Relaxed surfaces of ZrSn3O8 (P21212)

Miller indices refer to the conventional cell with roughly a = 5.2 Å, b = 4.8 Å, c = 11.5 Å. A slab's termination, or an adsorbate's site, needn't be the most stable one. Unless it was free, the lattice is the bulk crystal's, which may come from another functional.

A (012) slab with Sn8O6 beyond the crystal's formula (O54Sn26Zr6), relaxed in r2SCAN:
86
Lattice="5.2375 0 0 0 14.9844 0 0 0 31.01" pbc="T T F"
Sn 0.032 9.864 7.913
O 3.311 10.304 8.398
Sn 2.604 12.314 8.697
Sn 2.668 8.288 8.79
Sn 3.108 1.656 9.107
O 0.713 11.344 9.246
O 4.704 8.119 9.273
O 4.288 0.054 9.384
O 1.611 1.313 10.577
O 1.827 8.907 10.604
O 3.463 12.418 10.617
Sn 0.019 4.22 10.982
Sn 5.174 0.269 11.137
O 4.128 2.178 11.111
Sn 0.11 7.936 11.19
Zr 0.017 11.585 11.154
O 1.088 6.161 11.252
O 0.935 13.495 11.324
O 4.411 9.756 11.504
O 1.792 3.801 12.05
O 3.599 7.356 12.171
O 1.723 11.152 12.335
O 3.466 14.881 12.298
Zr 2.54 1.856 12.405
Sn 2.66 9.362 12.447
Sn 2.622 13.048 12.455
Sn 2.567 5.664 12.561
O 0.757 0.932 12.999
O 4.318 4.646 12.96
O 0.982 8.333 13.066
O 4.347 12.122 13.079
O 3.429 2.013 14.283
O 1.621 5.752 14.305
O 3.504 9.448 14.281
O 1.693 13.255 14.26
Sn 5.151 1.027 14.825
Sn 5.129 4.755 14.88
Zr 5.236 8.454 14.871
Sn 0.002 12.243 14.876
O 0.821 2.958 15.006
O 4.329 14.183 15.044
O 4.229 6.626 15.066
O 0.885 10.419 15.087
O 1.611 0.633 15.944
O 3.504 11.824 15.923
O 3.44 4.301 16.005
O 1.711 8.06 15.966
Sn 2.51 2.504 16.13
Sn 2.621 10 16.134
Zr 2.617 13.789 16.139
Sn 2.533 6.232 16.185
O 4.24 1.507 16.705
O 0.81 5.245 16.727
O 0.885 12.795 16.729
O 4.312 8.988 16.75
O 1.728 10.121 17.931
O 3.601 13.91 17.944
O 3.376 6.327 18.011
O 1.699 2.613 18.05
Sn 5.186 1.594 18.449
Zr 5.159 5.403 18.605
Sn 0.003 9.195 18.556
Sn 0.041 12.881 18.563
O 0.847 7.362 18.712
O 4.342 11.091 18.675
O 0.98 14.887 18.839
O 4.411 3.457 18.96
O 1.793 12.487 19.506
O 3.554 8.748 19.686
O 3.707 1.098 19.758
Sn 2.729 14.307 19.82
O 1.509 5.081 19.899
Sn 2.556 6.989 19.873
Zr 2.636 10.658 19.856
Sn 2.638 3.038 20.028
O 4.23 5.946 20.433
O 0.844 9.825 20.393
O 4.446 13.337 20.406
O 1.67 7.205 21.626
O 2.085 14.124 21.737
O 3.331 10.899 21.764
Sn 0.489 5.603 21.903
Sn 0.049 13.955 22.22
Sn 5.223 9.929 22.313
O 0.693 11.939 22.612
Sn 2.65 12.379 23.097

A (012) slab with Sn10O10 beyond the crystal's formula (O42Sn22Zr4), relaxed in r2SCAN:
68
Lattice="5.2375 0 0 0 14.9844 0 0 0 27.3218" pbc="T T F"
Sn 0.104 9.827 7.938
O 3.398 10.285 8.44
Sn 3.981 4.943 8.522
Sn 2.687 12.297 8.712
Sn 2.712 8.285 8.807
Sn 3.272 1.793 9.171
O 0.427 4.08 9.218
O 4.748 8.031 9.29
O 0.817 11.299 9.258
O 4.458 0.195 9.369
O 1.813 1.319 10.583
O 3.66 5.205 10.575
O 1.89 8.802 10.632
O 3.597 12.446 10.599
Sn 0.118 0.292 11.124
O 4.324 2.317 11.157
Sn 0.124 4.168 11.192
Sn 0.137 7.882 11.233
Zr 0.125 11.567 11.174
O 1.067 13.492 11.289
O 1.034 6.08 11.358
O 4.48 9.749 11.48
O 1.843 3.717 12.174
O 3.632 14.896 12.246
O 3.684 7.422 12.349
O 1.853 11.151 12.289
Sn 2.741 5.614 12.412
Sn 2.759 13.063 12.431
Zr 2.683 1.843 12.473
Sn 2.739 9.346 12.465
O 0.927 0.887 12.992
O 4.451 4.59 13.06
O 1.048 8.366 13.075
O 4.469 12.116 13.087
O 3.667 1.983 14.246
O 1.85 13.218 14.234
O 1.832 5.759 14.262
O 3.546 9.462 14.33
Zr 0.064 8.506 14.848
Sn 0.12 1.003 14.857
Sn 0.122 4.735 14.91
Sn 0.14 12.27 14.89
O 1.065 2.927 14.973
O 4.471 14.183 15.033
O 4.462 6.632 15.147
O 1.013 10.438 15.076
O 1.862 0.6 15.842
O 3.653 4.268 15.964
O 3.686 11.841 16.033
Sn 2.756 2.467 16.089
Sn 2.743 6.181 16.13
Zr 2.744 13.767 16.148
O 1.705 8.032 16.165
Sn 2.737 10.057 16.197
O 4.508 1.547 16.689
O 1.042 5.144 16.747
O 4.432 9.03 16.739
O 0.978 12.887 16.723
O 2.129 2.318 18.031
O 1.839 10.154 17.953
O 3.045 6.269 18.104
O 3.435 14.035 18.064
Sn 0.653 8.556 18.151
Sn 0.093 2.064 18.515
Sn 0.068 13.037 18.61
Sn 1.362 5.406 18.8
O 0.779 0.064 18.882
Sn 2.723 0.522 19.383

A (012) slab with Sn6O2 beyond the crystal's formula (O50Sn24Zr6), relaxed in r2SCAN:
80
Lattice="5.2375 0 0 0 14.9844 0 0 0 31.01" pbc="T T F"
Sn 0.02 9.803 7.916
O 3.292 10.247 8.385
Sn 2.585 12.225 8.681
Sn 2.656 8.223 8.802
O 0.711 11.304 9.234
O 4.697 8.1 9.276
O 1.829 8.873 10.604
O 3.506 12.459 10.57
Sn 5.135 0.326 10.998
Sn 5.115 4.176 10.967
O 1.049 6.142 11.239
Sn 0.103 7.922 11.199
Zr 0.044 11.584 11.165
O 4.099 2.328 11.336
O 0.942 13.418 11.37
O 4.424 9.74 11.52
O 1.693 3.746 12.012
O 3.357 14.94 12.131
O 3.588 7.333 12.171
O 1.763 11.115 12.329
Sn 2.629 13.049 12.425
Sn 2.524 5.636 12.506
Sn 2.675 9.327 12.452
Zr 2.634 1.936 12.567
O 0.804 0.944 12.921
O 4.268 4.645 12.975
O 0.991 8.307 13.079
O 4.343 12.124 13.079
O 1.725 13.254 14.25
O 3.538 2.064 14.333
O 1.685 5.726 14.305
O 3.52 9.414 14.299
Sn 0.015 1.021 14.796
Sn 5.182 4.742 14.825
Zr 0.037 8.466 14.887
Sn 0.033 12.25 14.861
O 0.929 2.957 14.954
O 4.36 14.211 14.994
O 4.315 6.617 15.104
O 0.919 10.421 15.093
O 1.696 0.641 15.906
O 3.538 11.822 15.917
O 1.741 8.032 16.016
O 3.547 4.301 16.056
Sn 2.652 9.993 16.149
Zr 2.656 13.777 16.123
Sn 2.564 2.516 16.185
Sn 2.633 6.237 16.214
O 4.304 1.533 16.705
O 0.919 5.195 16.677
O 0.901 12.829 16.711
O 4.344 8.989 16.761
O 1.725 10.119 17.931
O 3.609 13.936 17.931
O 1.65 2.614 18.035
O 3.423 6.314 18.089
Zr 0.015 5.322 18.443
Sn 5.143 1.623 18.504
Sn 0.011 9.194 18.585
Sn 0.056 12.916 18.558
O 4.381 11.128 18.681
O 0.969 14.91 18.84
O 0.738 7.303 18.879
O 4.312 3.512 18.998
O 1.805 12.503 19.49
O 3.561 8.826 19.64
O 1.48 4.931 19.674
O 3.668 1.117 19.771
Zr 2.663 10.659 19.845
Sn 2.722 14.321 19.811
Sn 2.496 3.083 20.043
Sn 2.516 6.932 20.012
O 0.887 9.785 20.44
O 4.448 13.37 20.406
O 2.079 14.143 21.734
O 3.33 10.939 21.776
Sn 0.038 14.02 22.208
Sn 5.203 10.018 22.329
O 0.674 11.996 22.625
Sn 2.638 12.44 23.094

A (012) slab with Sn5ZrO2 beyond the crystal's formula (O42Sn20Zr6), relaxed in r2SCAN:
68
Lattice="5.2375 0 0 0 14.9844 0 0 0 28.5147" pbc="T T F"
Sn 2.104 13.216 7.919
O 0.99 11.5 8.047
O 3.613 12.713 9.309
Zr 0.046 11.613 9.727
Sn 5.033 0.458 9.83
Sn 5.019 4.109 9.815
Sn 5.206 7.93 9.848
O 1.117 13.48 9.934
O 4.24 9.811 9.952
O 3.967 2.373 10.123
O 1.463 3.498 10.814
O 3.34 0.007 10.996
O 1.794 11.151 10.958
Sn 2.527 5.798 11.102
O 3.701 7.631 11.244
Sn 2.688 13.082 11.206
Sn 2.793 9.496 11.377
Zr 2.51 1.955 11.46
O 1.047 8.478 11.638
O 0.758 0.833 11.741
O 4.283 4.757 11.753
O 4.426 12.138 11.777
O 1.712 5.81 13.015
O 1.818 13.211 13.025
O 3.61 2.138 13.132
O 3.691 9.627 13.126
Sn 0.017 4.729 13.534
Sn 0.023 1.019 13.631
Zr 0.115 8.433 13.552
Sn 0.1 12.202 13.566
O 1.025 2.927 13.677
O 1.055 10.395 13.755
O 4.437 14.155 13.842
O 4.402 6.649 13.913
O 1.784 0.61 14.602
O 1.818 8.088 14.673
O 3.644 4.331 14.838
O 3.674 11.848 14.759
Sn 2.642 6.24 14.883
Sn 2.719 10.042 14.949
Sn 2.636 2.53 14.98
Zr 2.734 13.81 14.962
O 0.992 5.12 15.382
O 1.072 12.616 15.389
O 4.331 1.449 15.499
O 4.437 9.032 15.489
O 1.807 10.105 16.738
O 1.664 2.501 16.761
O 3.376 6.425 16.774
O 3.666 13.765 16.877
Zr 5.129 5.304 17.054
Sn 0.174 12.747 17.138
Sn 0.069 9.161 17.308
O 1.082 14.612 17.271
Sn 5.146 1.461 17.413
O 0.722 7.252 17.519
O 4.413 11.092 17.556
O 4.081 3.76 17.7
O 1.348 4.885 18.392
O 3.735 8.763 18.58
O 1.621 12.432 18.563
Sn 2.4 3.15 18.7
Sn 2.414 6.8 18.685
Sn 2.588 14.313 18.667
Zr 2.664 10.63 18.787
O 0.995 9.53 19.206
O 3.608 10.743 20.467
Sn 4.723 9.027 20.596

A (012) slab with Sn12O12 beyond the crystal's formula (O44Sn24Zr4), relaxed in r2SCAN:
72
Lattice="5.2375 0 0 0 14.9844 0 0 0 27.3218" pbc="T T F"
O 4.749 12.275 7.193
Sn 5.064 14.324 7.271
Sn 0.571 10.579 7.491
O 3.325 14.067 8.395
Sn 3.828 8.112 8.598
Sn 2.952 12.047 8.635
Sn 2.488 1.002 8.925
Sn 3.24 4.889 9.23
O 0.304 7.211 9.211
O 0.768 14.648 9.176
O 4.579 10.707 9.294
O 4.439 3.291 9.441
O 1.867 11.964 10.51
O 3.577 8.217 10.642
O 3.614 0.701 10.659
O 1.784 4.43 10.671
Zr 0.107 14.67 11.085
Sn 0.089 3.401 11.208
O 4.299 5.399 11.221
Sn 0.085 7.249 11.201
Sn 0.135 10.965 11.159
O 4.418 12.826 11.238
O 1.091 1.628 11.271
O 1.002 9.163 11.35
O 1.778 6.81 12.228
O 1.835 14.268 12.224
O 3.617 3.034 12.331
O 3.668 10.535 12.307
Sn 2.704 8.725 12.428
Sn 2.718 12.45 12.361
Sn 2.755 1.192 12.478
Zr 2.646 4.962 12.554
O 1.012 11.493 12.976
O 4.471 0.203 13.056
O 0.92 3.954 13.093
O 4.397 7.656 13.075
O 1.778 8.873 14.247
O 3.539 12.575 14.229
O 1.853 1.343 14.266
O 3.631 5.037 14.346
Sn 0.136 0.353 14.844
Zr 0.027 11.567 14.767
Sn 0.085 7.805 14.894
Sn 0.099 4.079 14.961
O 1.049 5.995 15.014
O 0.999 13.496 14.991
O 4.453 2.261 15.097
O 4.397 9.719 15.094
O 3.62 7.366 15.972
O 1.8 3.703 16.084
Sn 2.704 9.281 16.121
O 1.68 11.131 16.101
Sn 2.708 13.129 16.114
O 3.71 14.902 16.05
Zr 2.726 1.86 16.237
Sn 2.754 5.564 16.162
O 0.995 0.845 16.663
O 0.958 8.313 16.679
O 4.402 12.1 16.651
O 4.485 4.565 16.812
O 1.821 13.239 17.881
O 1.96 5.822 18.027
O 3.386 1.882 18.146
O 2.923 9.318 18.111
Sn 0.621 11.641 18.091
Sn 5.107 0.543 18.397
Sn 0.334 4.482 18.687
Sn 1.209 8.417 18.724
O 0.706 2.463 18.927
Sn 3.189 5.951 19.831
Sn 2.445 2.206 20.051
O 2.13 4.255 20.128
